Relaxed structures: amorphous SiO2/HfO2 with an oxide layer of 75% Bi and 25% Th

Each slab has the added oxide between SiO2 below and HfO2 above. Learned potentials melted, quenched and relaxed it. DFT then relaxed only its middle, for up to 12 steps.

A slab (Bi6Hf24O109Si24Th2), relaxed in r2SCAN:
165
Lattice="10.5 0 0 0 10.5 0 0 0 30" pbc="T T F"
O 7.008 1.477 5.401
O 7.602 4.289 5.434
O 7.91 9.407 5.486
O 3.692 1.853 5.601
O 3.615 4.779 5.701
O 8.846 6.849 5.659
O 2.352 7.379 5.776
O 5.194 10.15 5.805
O 0.074 8.82 6.009
Si 6.789 10.482 6.045
O 2.514 9.981 6.103
Si 7.038 2.917 6.17
Si 9.007 8.393 6.212
Si 7.943 5.652 6.306
Si 3.836 0.393 6.355
Si 3.943 3.288 6.355
Si 2.973 6.073 6.524
Si 1.629 8.667 6.497
O 6.534 6.389 6.618
O 5.534 3.272 6.711
O 8.116 2.613 7.336
O 1.665 5.462 7.275
O 4.109 6.675 7.53
O 2.869 3.189 7.585
O 8.678 5.124 7.67
O 6.96 10.434 7.666
O 8.649 8.45 7.81
O 0.127 3.354 7.889
Si 5.672 6.67 7.949
O 3.984 0.674 7.96
Si 1.584 4.051 8.053
O 1.655 8.47 8.123
Si 9.042 3.619 8.184
O 6.181 8.06 8.645
Si 7.398 9.168 8.586
O 5.913 5.393 8.918
Si 3.8 0.418 9.509
O 1.652 4.501 9.606
Si 2.192 8.566 9.639
O 8.838 3.339 9.747
O 3.61 9.326 9.727
O 7.819 9.71 10.013
O 2.456 1.144 10.112
O 2.454 7.064 10.132
O 5.144 0.891 10.22
Si 6.086 4.92 10.512
Si 1.698 5.754 10.649
O 1.188 9.408 10.648
O 5.831 3.32 10.822
O 0.199 6.141 11.14
Si 1.441 0.452 11.201
O 7.546 5.285 11.16
Bi 10.252 3.432 11.275
O 0.068 1.261 11.442
Si 5.678 1.818 11.43
O 5.053 5.734 11.489
Si 7.515 9.987 11.572
O 2.48 5.044 11.838
O 7.09 1.083 11.86
O 6.289 9.024 12.006
O 8.818 9.711 12.44
O 4.592 1.67 12.645
O 2.162 0.451 12.65
Si 7.922 4.936 12.738
O 8.699 3.484 12.771
Bi 10.374 7.416 12.895
Si 5.166 5.746 13.12
Si 3.596 0.626 13.447
Si 2.31 5.142 13.45
O 8.845 6.095 13.368
O 4.172 9.601 13.439
O 6.49 4.88 13.528
Si 5.613 8.833 13.476
O 5.318 7.249 13.687
O 1.571 6.539 13.828
Th 9.407 0.89 13.903
O 1.508 3.864 13.909
O 3.895 5.14 13.932
O 6.474 9.413 14.687
O 3.286 1.086 14.947
O 9.347 9.681 15.179
O 7.902 1.476 15.383
O 0.135 2.109 15.457
Bi 1.984 3.017 15.989
Th 7.579 9.941 16.539
Bi 4.784 6.328 16.729
Bi 9.018 2.808 16.86
Bi 3.632 10.4 16.87
O 5.614 0.674 17.207
O 0.669 4.182 17.229
O 5.84 4.682 17.233
O 6.033 7.954 17.239
O 2.014 1.232 17.554
O 9.297 0.895 17.653
Hf 0.467 0.685 18.944
O 7.235 2.659 18.87
O 4.452 6.391 18.88
O 1.817 6.321 18.992
O 9.792 9.405 19.005
O 1.788 9.494 18.961
O 7.096 9.722 18.971
O 4.622 2.662 19.088
O 9.755 6.273 19.054
O 4.489 9.732 19.075
O 10.165 2.732 19.159
Hf 5.996 4.334 19.241
Hf 0.539 4.667 19.158
O 6.947 6.186 19.217
Hf 5.895 0.983 19.296
Hf 5.941 7.972 19.363
Hf 0.627 7.891 19.52
O 2.17 4.255 20.33
O 2.108 1.089 20.374
Hf 8.624 2.645 20.54
Hf 3.246 6.201 20.508
Hf 3.344 2.653 20.612
Hf 8.436 6.159 20.608
Hf 3.15 9.725 20.56
Hf 8.5 9.705 20.57
O 7.384 0.967 20.762
O 7.433 4.315 20.758
O 7.383 7.999 20.829
O 9.935 0.815 20.907
O 4.662 4.534 20.948
O 2.107 7.931 20.933
O 4.64 0.905 21.025
O 9.923 4.501 21.008
O 4.627 7.909 20.981
O 9.888 7.912 21.098
O 3.513 2.684 22.672
O 8.762 2.674 22.673
O 3.512 6.192 22.676
O 8.762 6.176 22.677
O 3.513 9.69 22.679
O 8.762 9.673 22.679
O 0.792 2.681 22.875
O 6.041 2.681 22.869
O 0.79 6.186 22.876
O 6.041 6.184 22.87
O 0.792 9.683 22.875
O 6.042 9.681 22.872
Hf 4.926 0.932 23.158
Hf 10.178 0.93 23.16
Hf 4.93 4.433 23.154
Hf 10.18 4.43 23.16
Hf 4.925 7.933 23.161
Hf 10.176 7.933 23.163
Hf 2.267 2.683 24.261
Hf 7.514 2.676 24.258
Hf 2.264 6.186 24.263
Hf 7.513 6.176 24.262
Hf 2.262 9.686 24.266
Hf 7.511 9.676 24.263
O 3.56 0.939 24.634
O 8.807 0.925 24.631
O 3.563 4.436 24.627
O 8.811 4.42 24.632
O 3.558 7.937 24.636
O 8.807 7.921 24.637
O 1.117 0.935 24.691
O 6.365 0.929 24.686
O 1.122 4.435 24.686
O 6.369 4.43 24.683
O 1.115 7.938 24.692
O 6.364 7.929 24.689

A slab (Bi6Hf24O109Si24Th2), relaxed in r2SCAN:
165
Lattice="10.5 0 0 0 10.5 0 0 0 30" pbc="T T F"
O 0.666 5.363 5.373
O 9.705 2.914 5.455
O 2.442 7.147 5.742
O 4.953 0.424 5.813
O 10.183 0.298 5.882
O 7.594 1.298 5.893
O 0.193 8.203 5.979
O 2.316 9.972 5.979
Si 9.18 1.547 6.231
Si 10.303 4.247 6.188
O 4.221 5.457 6.221
Si 0.956 6.766 6.196
O 5.508 2.968 6.348
O 4.506 8.368 6.441
Si 0.749 9.684 6.445
Si 6.073 1.426 6.495
O 6.653 5.391 6.486
Si 3.874 9.891 6.516
O 9.153 5.271 6.647
Si 3.725 6.947 6.678
Si 5.353 4.503 6.866
O 0.578 3.699 7.51
Si 7.882 5.614 7.492
O 9.308 1.839 7.83
O 0.909 6.389 7.795
O 6.154 0.969 8.061
O 7.91 7.113 8.142
O 0.769 9.697 8.078
O 3.804 10.355 8.08
O 3.369 6.848 8.275
O 5.13 4.514 8.487
Si 10.492 2.656 8.605
O 7.689 4.542 8.713
Si 4.909 0.551 9.03
O 1.204 1.643 8.983
Si 2.011 6.292 8.981
Si 0.731 0.131 9.421
O 2.087 4.858 9.739
O 9.868 3.614 9.751
Si 7.665 6.918 9.792
O 5.572 9.737 9.815
Si 5.512 4.964 9.963
O 6.073 6.502 10.039
O 9.748 0.441 10.092
O 1.56 7.366 10.091
O 4.701 1.669 10.18
Si 8.32 4.084 10.194
O 7.871 8.396 10.391
O 1.627 9.954 10.547
O 8.579 5.773 10.606
O 6.616 4.036 10.698
Si 6.737 9.449 10.858
O 4.289 4.783 11.023
O 8.277 2.614 11.142
O 7.423 0.389 11.264
Si 8.957 1.107 11.338
Si 2.641 4.634 11.261
Si 1.807 8.49 11.262
Bi 5.943 2.178 11.859
O 2.197 3.232 11.926
O 3.277 8.44 11.868
O 2.381 5.804 12.313
O 6.151 8.917 12.254
O 0.609 8.238 12.351
Bi 10.373 6.281 12.624
O 9.627 1 12.737
Th 4.559 6.864 12.789
O 6.4 5.728 13.047
Si 1.992 2.956 13.561
O 5.604 0.608 13.762
Si 6.204 9.58 13.799
O 1.819 1.401 13.859
O 8.741 3.826 14.064
O 9.147 6.835 14.145
O 3.422 3.4 14.235
O 0.809 3.919 14.154
O 5.17 8.473 14.399
O 7.686 9.581 14.389
Bi 0.07 0.34 14.545
Bi 7.555 5.434 14.777
O 3.995 5.97 14.796
Si 9.97 3.595 15.131
Si 3.896 4.484 15.429
O 10.065 2.049 15.58
O 5.316 3.765 15.798
Th 4.855 1.446 15.955
Bi 8.04 8.584 16.322
O 9.782 4.617 16.38
Bi 4.474 7.808 16.496
O 2.853 4.446 16.641
O 6.122 6.539 16.707
O 6.055 9.438 16.739
O 3.253 0.145 16.753
O 9.55 10.058 16.752
O 6.174 1.352 17.522
O 8.201 6.516 18.237
Hf 6.198 5.311 18.329
Hf 9.739 5.105 18.437
O 1.032 6.163 18.376
O 4.206 6.287 18.363
O 1.036 8.83 18.444
O 0.872 3.669 18.506
O 7.841 3.971 18.462
O 4.644 3.821 18.573
Hf 2.668 4.859 18.635
O 4.448 8.833 18.582
Hf 2.716 10.057 18.598
O 7.949 9.281 18.668
Hf 9.95 10.158 18.717
Hf 6.036 10.233 18.814
O 1.243 0.814 19.089
O 4.111 0.784 19.359
O 9.399 1.404 19.571
Hf 0.749 2.498 20.033
Hf 7.903 2.702 20.032
O 6.247 6.49 19.954
Hf 1.007 7.464 20.015
Hf 8.027 7.645 19.988
O 6.467 1.298 20.096
Hf 4.689 2.537 20.08
Hf 4.383 7.479 20.105
O 9.729 6.454 20.186
O 2.689 6.275 20.334
O 2.706 3.409 20.362
O 9.679 3.797 20.493
O 2.72 8.91 20.483
O 6.168 8.966 20.529
O 9.78 9.003 20.451
O 6.24 3.825 20.593
O 0.967 2.564 22.176
O 4.47 2.562 22.171
O 7.968 2.566 22.171
O 0.975 7.815 22.158
O 4.47 7.813 22.169
O 7.969 7.815 22.162
O 0.975 5.09 22.36
O 4.472 5.089 22.361
O 7.972 5.093 22.359
O 0.973 10.345 22.355
O 4.474 10.341 22.367
O 7.971 10.343 22.362
Hf 2.722 9.227 22.647
Hf 9.722 9.23 22.641
Hf 2.723 3.974 22.655
Hf 6.222 3.976 22.65
Hf 9.721 3.978 22.655
Hf 6.223 9.227 22.652
Hf 0.975 6.566 23.744
Hf 7.973 6.565 23.747
Hf 0.971 1.309 23.756
Hf 4.473 1.312 23.756
Hf 7.972 1.314 23.755
Hf 4.474 6.56 23.751
O 2.722 2.606 24.131
O 6.22 2.607 24.125
O 9.715 2.61 24.133
O 2.717 7.858 24.122
O 6.226 7.855 24.124
O 9.723 7.861 24.111
O 2.718 0.164 24.175
O 6.225 0.164 24.183
O 9.724 0.166 24.172
O 2.725 5.416 24.176
O 6.223 5.414 24.175
O 9.724 5.421 24.174

A slab (Bi6Hf24O109Si24Th2), relaxed in r2SCAN:
165
Lattice="10.5 0 0 0 10.5 0 0 0 30" pbc="T T F"
O 9.567 7.525 5.22
O 6.724 8.22 5.198
O 1.742 6.793 5.676
O 4.538 7.1 5.719
Si 8.147 7.855 5.988
Si 5.357 8.448 6.137
Si 0.199 6.823 6.198
O 7.968 3.675 6.368
O 10.166 5.298 6.448
Si 3.17 6.574 6.448
O 4.016 9.436 6.479
O 5.403 3.307 6.648
O 6.979 1.038 6.661
O 3.407 5.007 6.699
O 7.877 6.436 6.832
O 8.493 9.266 6.77
Si 6.842 2.643 6.996
Si 8.683 5.002 7.054
O 6.141 8.973 7.494
Si 7.304 10.127 7.481
Si 4.506 4.257 7.615
O 0.11 7.643 7.6
O 3.148 7.397 7.852
Si 3.329 9.028 7.927
O 1.824 9.548 8.177
O 5.345 5.358 8.528
O 6.963 2.756 8.606
O 3.683 3.305 8.626
O 8.854 4.557 8.627
Si 0.592 8.653 8.764
O 7.638 0.006 9.008
O 4.172 9.455 9.243
O 10.077 9.801 9.247
O 9.391 1.949 9.254
Si 8.316 3.188 9.418
Si 9.04 0.417 9.762
O 1.014 7.785 10.043
Si 3.098 3.774 10.072
O 1.777 4.749 10.114
Si 5.306 5.719 10.112
O 4.557 7.121 10.317
O 6.814 5.813 10.632
Bi 8.545 6.935 10.601
Si 4.369 8.67 10.654
O 4.283 4.64 10.775
O 2.741 2.442 10.901
O 7.998 3.274 10.976
O 9.929 5.508 11.231
O 9.032 0.201 11.374
Si 0.979 5.189 11.495
O 5.669 9.175 11.469
Si 1.559 8.069 11.562
O 3.008 8.797 11.552
O 0.726 1.268 12.107
O 1.646 6.558 12.163
O 0.491 9.073 12.248
Si 1.867 2.386 12.27
O 7.914 7.922 12.362
Si 10.249 0.034 12.487
Si 7.444 3.418 12.506
O 1.247 3.899 12.492
O 5.983 4.09 12.509
Si 6.459 8.508 12.75
O 8.477 4.46 13.274
O 2.865 1.941 13.436
O 7.307 2.088 13.387
O 5.471 7.423 13.491
Bi 4.778 4.988 13.897
O 9.854 0.098 14.043
O 6.578 9.618 13.972
Si 8.31 4.557 14.879
Si 3.329 1.881 15.002
O 4.34 3.184 15.138
O 6.66 4.747 15.176
Bi 4.91 8.819 15.186
O 4.435 0.704 15.313
Bi 8.693 9.164 15.309
Th 6.529 1.982 15.508
O 8.754 3.15 15.56
O 9.039 5.832 15.563
O 1.721 6.062 15.815
O 1.965 1.751 15.865
O 4.473 6.469 15.944
O 8.153 0.505 16.132
Th 10.305 1.565 16.518
O 6.548 8.383 16.513
Si 3.051 6.162 16.741
O 10.225 9.434 16.898
Bi 0.028 5.781 17.089
Bi 6.38 6.242 17.171
O 3.301 4.704 17.371
O 6.553 2.928 17.487
O 0.138 3.668 17.477
O 2.869 7.447 17.752
O 0.149 0.993 18.724
O 8.483 7.83 18.803
O 8.192 5.216 18.897
O 5.341 7.559 18.893
Hf 10.095 9.257 18.876
O 5.294 5.025 19.033
O 5.111 10.111 18.997
O 8.335 10.349 19.047
Hf 3.51 8.774 19.117
Hf 3.418 3.958 19.18
O 1.531 5.086 19.199
O 1.684 9.55 19.191
O 8.756 2.748 19.319
Hf 6.855 3.538 19.327
Hf 6.868 8.94 19.37
O 4.756 2.524 19.568
Hf 0.143 3.454 19.579
O 2.046 2.525 19.683
O 0.022 7.445 20.125
Hf 8.623 6.358 20.427
Hf 1.433 0.739 20.487
Hf 5.186 0.907 20.603
Hf 8.697 1.147 20.595
Hf 5.247 6.28 20.613
O 3.325 7.49 20.618
Hf 1.577 6.363 20.675
O 6.88 2.08 20.793
O 6.933 7.483 20.838
O 3.437 4.946 20.999
O 10.27 4.97 21.022
O 10.237 10.078 20.99
O 3.35 10.42 20.984
O 10.445 2.13 21.105
O 6.824 4.929 21.081
O 6.777 10.087 21.066
O 1.579 0.818 22.706
O 5.09 0.819 22.703
O 8.584 0.825 22.703
O 1.587 6.068 22.698
O 5.082 6.07 22.701
O 8.583 6.073 22.698
O 1.585 3.538 22.894
O 5.083 3.541 22.891
O 8.584 3.545 22.898
O 1.582 8.79 22.896
O 5.083 8.792 22.9
O 8.582 8.796 22.895
Hf 3.334 4.656 23.181
Hf 6.832 4.659 23.181
Hf 10.335 4.657 23.181
Hf 3.333 9.905 23.186
Hf 6.833 9.911 23.188
Hf 10.332 9.91 23.187
Hf 1.583 2.071 24.289
Hf 5.084 2.073 24.285
Hf 8.583 2.072 24.29
Hf 1.582 7.318 24.284
Hf 5.082 7.319 24.287
Hf 8.582 7.323 24.283
O 3.335 0.776 24.656
O 6.837 0.778 24.663
O 10.33 0.777 24.664
O 3.334 3.218 24.712
O 6.831 3.221 24.71
O 10.334 3.22 24.713
O 3.333 6.024 24.656
O 6.832 6.027 24.655
O 10.335 6.026 24.652
O 3.33 8.466 24.715
O 6.833 8.469 24.713
O 10.331 8.468 24.711

A slab (Bi6Hf24O109Si24Th2), relaxed in r2SCAN:
165
Lattice="10.5 0 0 0 10.5 0 0 0 30" pbc="T T F"
O 8.241 4.316 5.316
O 5.349 4.508 5.449
O 0.232 5.026 5.436
O 10.277 2.437 5.838
O 2.716 5.594 5.849
O 0.695 7.567 5.906
Si 9.689 3.949 6.022
Si 6.854 4.629 6.131
O 0.072 10.287 6.084
O 8.18 1.117 6.278
Si 1.188 6.043 6.253
O 2.595 9.152 6.265
Si 3.985 4.705 6.375
O 5.634 1.477 6.498
Si 9.772 1.103 6.636
O 3.477 3.138 6.613
O 6.851 6.189 6.641
Si 0.996 9.025 6.572
O 5.046 8.304 7.077
Si 7.044 1.832 7.193
Si 4.295 1.884 7.31
O 6.988 3.467 7.282
Si 3.743 9.258 7.414
O 3.729 0.395 7.628
O 9.613 4.097 7.649
O 4.532 5.652 7.625
Si 5.669 6.847 7.58
O 0.929 5.877 7.864
O 0.747 9.041 8.183
O 9.845 1.242 8.287
O 7.288 1.22 8.689
O 4.702 2.615 8.695
Si 10.188 5.199 8.687
O 3.22 8.6 8.807
O 8.946 6.193 8.972
O 6.398 7.083 9.005
Si 8.71 1.42 9.422
Si 1.733 8.835 9.453
O 8.621 2.968 9.814
Si 3.82 2.923 10.05
O 0.453 4.846 10.039
Si 7.682 6.487 9.959
O 2.14 2.833 10.065
O 1.113 7.68 10.414
O 1.882 10.135 10.441
O 4.197 4.398 10.628
O 8.975 0.484 10.723
O 7.851 5.133 10.904
O 4.362 1.78 11.03
Si 1.093 3.732 11.011
O 7.733 7.613 11.126
Si 8.589 3.714 11.228
O 10.161 3.294 11.706
O 3.076 6.618 11.666
Si 1.607 7.278 11.926
Si 3.535 5.078 11.963
Si 1.884 10.194 12.06
Si 9.409 0.122 12.249
O 7.529 3.073 12.248
O 2.107 4.257 12.168
O 0.504 0.459 12.503
Si 4.402 1.45 12.598
O 9.203 9.07 12.611
O 3.241 0.283 12.734
Si 8.052 7.898 12.707
O 1.891 8.703 12.688
O 5.957 0.994 12.869
O 0.696 6.435 12.906
O 4.514 5.185 13.212
O 8.549 0.977 13.339
Si 7.217 1.936 13.332
O 6.767 8.501 13.504
O 4.018 2.616 13.582
O 8.584 6.67 13.596
Bi 4.695 8.388 13.755
O 10.032 3.905 14.225
Hf 10.109 5.796 14.516
O 6.875 2.666 14.74
Bi 0.408 2.189 15.033
Th 4.809 4.005 15.129
O 4.964 10.091 15.096
O 4.442 6.964 15.312
O 9.203 1.527 16.031
O 1.002 6.444 16.073
O 3.657 2.174 16.219
Bi 6.854 10.167 16.2
O 9.03 5.314 16.26
O 3.243 4.771 16.494
Hf 3.017 6.862 16.624
O 2.741 8.882 16.603
O 0.692 3.473 16.729
Hf 3.758 0.132 16.767
Th 8.027 3.172 16.914
O 1.793 0.876 17.163
O 6.067 1.344 17.175
O 6.145 4.537 17.235
O 5.447 9.194 17.447
Hf 2.472 3.032 17.609
Hf 10.465 5.443 17.668
Bi 0.533 9.719 17.757
O 4.031 6.956 18.466
O 1.75 4.946 18.612
O 3.997 0.532 18.747
O 4.191 3.399 18.746
O 9.238 4.122 18.664
O 9.713 0.383 18.761
O 9.983 7 18.802
Hf 5.246 5.161 19.012
O 7.633 2.045 19.117
O 7.774 8.845 19.066
Hf 5.579 1.891 19.308
Hf 5.778 8.697 19.311
O 1.734 9.522 19.544
O 1.903 2.236 19.703
O 6.528 6.75 19.711
O 6.32 0.053 20.052
O 6.362 3.899 20.102
Hf 8.419 0.165 20.181
Hf 8.585 7.268 20.192
Bi 2.651 7.384 20.259
Hf 2.81 0.53 20.365
Hf 8.346 3.59 20.41
Bi 1.822 4.158 20.638
O 3.824 5.417 20.742
O 4.152 8.853 20.76
O 4.335 1.764 20.968
O 9.338 1.937 20.998
O 9.237 5.404 20.954
O 9.38 8.942 20.976
O 2.889 0.167 22.565
O 8.139 0.169 22.567
O 2.891 3.673 22.567
O 8.14 3.666 22.567
O 2.89 7.168 22.566
O 8.139 7.17 22.566
O 0.166 0.166 22.763
O 5.419 0.169 22.763
O 0.17 3.668 22.763
O 5.418 3.668 22.764
O 0.168 7.164 22.763
O 5.418 7.17 22.762
Hf 4.307 1.917 23.047
Hf 9.555 1.918 23.049
Hf 4.305 5.419 23.05
Hf 9.555 5.415 23.05
Hf 4.305 8.919 23.049
Hf 9.554 8.915 23.049
Hf 1.641 0.166 24.15
Hf 6.893 0.168 24.154
Hf 1.643 3.667 24.153
Hf 6.892 3.667 24.153
Hf 1.642 7.165 24.153
Hf 6.891 7.168 24.152
O 2.939 1.919 24.518
O 8.189 1.921 24.524
O 2.938 5.421 24.525
O 8.186 5.419 24.521
O 2.939 8.918 24.523
O 8.19 8.918 24.525
O 0.497 1.918 24.576
O 5.747 1.917 24.578
O 0.495 5.416 24.579
O 5.745 5.419 24.577
O 0.498 8.916 24.573
O 5.748 8.92 24.576

A slab (Bi6Hf24O109Si24Th2), relaxed in r2SCAN:
165
Lattice="10.5 0 0 0 10.5 0 0 0 30" pbc="T T F"
O 6.974 1.133 5.391
O 1.548 0.157 5.615
O 4.211 0.313 5.572
O 9.504 0.503 5.581
O 8.792 3.213 5.581
Si 8.408 1.641 5.98
O 10.424 8.464 6.109
Si 5.689 0.572 6.242
O 9.564 5.928 6.229
Si 2.854 0.858 6.287
Si 0.152 10.073 6.275
O 3.076 2.492 6.362
Si 8.686 4.574 6.526
O 7.142 5.053 6.508
O 6.045 9.573 6.736
Si 9.586 7.378 7.006
O 4.683 4.481 7.125
O 8.088 7.968 7.105
O 5.433 1.809 7.278
Si 4.251 2.934 7.424
O 8.391 1.663 7.614
Si 5.97 5.375 7.571
Si 6.633 8.383 7.649
O 5.741 6.997 7.651
O 2.651 0.529 7.898
O 0.215 10.229 7.91
O 0.504 2.255 7.953
O 9.149 4.119 8.02
Si 9.465 2.589 8.416
Si 1.196 0.878 8.531
O 10.138 7.206 8.54
O 1.78 5.067 8.85
O 3.826 2.789 8.964
O 6.43 4.784 9.007
O 6.766 9.087 9.091
Si 0.672 6.134 9.481
Si 2.94 4.146 9.653
O 4.034 5.347 9.878
O 9.183 2.385 9.965
O 1.178 0.868 10.134
Si 5.57 5.403 10.258
O 10.223 5.203 10.381
O 1.402 7.194 10.516
O 5.952 6.958 10.567
Si 6.474 8.524 10.606
O 7.248 0.814 10.936
O 2.458 3.611 11.066
Si 8.515 1.743 11.259
Bi 8.667 6.27 11.309
O 5.402 9.482 11.322
O 5.855 4.439 11.517
O 7.779 8.468 11.596
Si 0.764 0.505 11.667
O 0.625 9.405 11.733
Si 6.01 0.381 11.946
Si 0.971 7.851 11.944
O 9.714 0.975 12.028
O 4.876 1.477 11.95
O 8.016 2.932 12.245
O 10.122 7.143 12.546
O 1.749 1.159 12.735
Si 6.868 3.984 12.716
Th 3.374 2.724 12.902
O 7.756 5.301 13.08
O 2.152 7.814 13.057
O 6.682 0.098 13.394
Bi 8.297 9.302 13.687
O 5.924 3.388 13.85
O 3.675 5.005 13.866
Bi 5.361 6.713 14.043
Bi 9.74 3.843 14.444
O 1.512 3.762 14.461
Si 2.342 7.831 14.68
O 6.979 8.023 14.81
Si 2.498 4.963 14.956
O 3.92 7.861 15.012
O 3.755 2.236 15.217
O 1.691 6.374 15.165
O 9.556 2.07 15.481
O 1.597 8.97 15.53
O 7.789 4.281 15.664
O 5.557 5.765 15.918
O 9.438 8.136 15.888
Th 5.503 3.314 16.115
Bi 1.847 1.62 16.278
O 10.178 4.809 16.429
O 7.72 10.223 16.441
O 3.038 4.64 16.464
Hf 7.639 8.285 16.761
Si 8.613 4.741 16.987
Hf 8.72 1.286 17.116
Hf 0.355 8.74 17.088
O 10.438 0.19 17.276
O 3.177 0.51 17.414
O 8.126 6.165 17.626
O 6.283 1.716 17.689
Hf 1.39 5.173 17.747
Hf 4.814 6.279 17.734
O 8.423 3.409 17.906
O 1.581 3.084 18.015
O 2.951 6.762 17.983
O 5.879 8.047 17.954
O 5.298 4.301 18.247
O 0.466 6.969 18.176
O 8.935 8.545 18.483
O 1.924 9.091 18.812
Si 2.876 10.42 18.892
O 8.902 1.395 19.137
O 10.086 4.875 19.189
Hf 5.77 1.285 19.505
Hf 9.057 6.619 19.529
O 4.41 10.174 19.5
O 2.143 5.118 19.668
O 5.352 6.31 19.718
O 2.151 1.026 19.767
Hf 2.027 7.264 19.831
Hf 9.002 3.333 19.939
Hf 2.104 3.004 19.985
Hf 5.649 8.431 20.025
O 6.919 10.196 19.98
Bi 9.095 9.989 20.135
Hf 5.819 4.473 20.241
O 7.728 5.028 20.182
O 4.223 2.701 20.351
O 7.02 2.586 20.535
O 0.152 7.454 20.633
O 7.481 7.69 20.601
O 0.265 2.636 20.688
O 3.748 7.838 20.662
O 2.053 3.764 22.27
O 5.564 3.762 22.273
O 9.061 3.764 22.273
O 2.056 9.011 22.265
O 5.565 9.011 22.267
O 9.059 9.012 22.266
O 2.055 1.235 22.465
O 5.561 1.234 22.462
O 9.057 1.236 22.468
O 2.059 6.484 22.466
O 5.557 6.482 22.462
O 9.056 6.483 22.466
Hf 3.808 2.348 22.749
Hf 0.306 7.598 22.748
Hf 7.308 7.6 22.748
Hf 0.306 2.351 22.757
Hf 7.309 2.352 22.755
Hf 3.809 7.598 22.75
Hf 2.056 5.012 23.857
Hf 5.557 5.014 23.856
Hf 9.057 5.013 23.859
Hf 2.056 10.259 23.852
Hf 5.559 10.263 23.852
Hf 9.057 10.26 23.853
O 0.309 3.716 24.233
O 3.804 3.717 24.221
O 7.312 3.718 24.232
O 0.31 8.963 24.222
O 3.809 8.966 24.221
O 7.311 8.966 24.223
O 0.306 0.906 24.283
O 3.808 0.907 24.275
O 7.307 0.909 24.282
O 0.306 6.16 24.28
O 3.809 6.16 24.283
O 7.303 6.161 24.28
